Relaxed crystal structures

SrBeO2 (I-42d), relaxed in r2SCAN:
{"group": "I-42d", "cell": {"a": 5.215, "c": 6.612}, "sites": [["Sr", "4b", 0, 0, 0.5], ["Be", "4a", 0, 0, 0], ["O", "8d", 0.1256, 0.25, 0.125]]}

SrAl2O4 (I-4), relaxed in r2SCAN:
{"group": "I-4", "cell": {"a": 5.256, "c": 7.395}, "sites": [["Sr", "2b", 0, 0, 0.5], ["Al", "2a", 0, 0, 0], ["Al", "2c", 0, 0.5, 0.25], ["O", "8g", 0.1334, 0.2486, 0.1284]]}

SrSb2O6 (P63/mcm), relaxed in r2SCAN:
{"group": "P6_3/mcm", "cell": {"a": 5.279, "c": 10.889}, "sites": [["Sr", "2a", 0, 0, 0.25], ["Sb", "4d", "1/3", "2/3", 0], ["O", "12k", 0.3763, 0, 0.1017]]}

SrBi2O6 (P63/mcm), relaxed in r2SCAN:
{"group": "P6_3/mcm", "cell": {"a": 5.547, "c": 10.945}, "sites": [["Sr", "2a", 0, 0, 0.25], ["Bi", "4d", "1/3", "2/3", 0], ["O", "12k", 0.3695, 0, 0.1068]]}

SrTa2O6 (P63/mcm), relaxed in r2SCAN:
{"group": "P6_3/mcm", "cell": {"a": 5.301, "c": 10.731}, "sites": [["Sr", "2a", 0, 0, 0.25], ["Ta", "4d", "1/3", "2/3", 0], ["O", "12k", 0.3801, 0, 0.1021]]}

SrPa2O6 (P63/mcm), relaxed in r2SCAN:
{"group": "P6_3/mcm", "cell": {"a": 5.974, "c": 10.299}, "sites": [["Sr", "2a", 0, 0, 0.25], ["Pa", "4d", "1/3", "2/3", 0], ["O", "12k", 0.3648, 0, 0.1034]]}

SrHgO2 (P63/mcm), relaxed in r2SCAN:
{"group": "P6_3/mcm", "cell": {"a": 6.439, "c": 12.359}, "sites": [["Sr", "2a", 0, 0, 0.25], ["Sr", "4c", "1/3", "2/3", 0.25], ["Hg", "6f", 0.5, 0, 0], ["O", "12k", 0.344, 0, 0.1399]]}

SrHgO2 (P63/mmc), relaxed in r2SCAN:
{"group": "P6_3/mmc", "cell": {"a": 3.727, "c": 13.152}, "sites": [["Sr", "2c", "1/3", "2/3", 0.25], ["Hg", "2a", 0, 0, 0], ["O", "4e", 0, 0, 0.1495]]}

SrPa2O6 (P63/mmc), relaxed in r2SCAN:
{"group": "P6_3/mmc", "cell": {"a": 3.89, "c": 19.593}, "sites": [["Sr", "2b", 0, 0, 0.25], ["Pa", "4f", "1/3", "2/3", 0.0805], ["O", "4f", "1/3", "2/3", 0.1841], ["O", "4e", 0, 0, 0.1044], ["O", "4f", "1/3", "2/3", 0.9625]]}

SrB2O4 (I-4), relaxed in r2SCAN:
{"group": "I-4", "cell": {"a": 4.71, "c": 6.505}, "sites": [["Sr", "2b", 0, 0, 0.5], ["B", "2a", 0, 0, 0], ["B", "2c", 0, 0.5, 0.25], ["O", "8g", 0.0843, 0.2457, 0.1297]]}

SrAs2O6 (P63/mcm), relaxed in r2SCAN:
{"group": "P6_3/mcm", "cell": {"a": 4.868, "c": 10.924}, "sites": [["Sr", "2a", 0, 0, 0.25], ["As", "4d", "1/3", "2/3", 0], ["O", "12k", 0.3826, 0, 0.095]]}
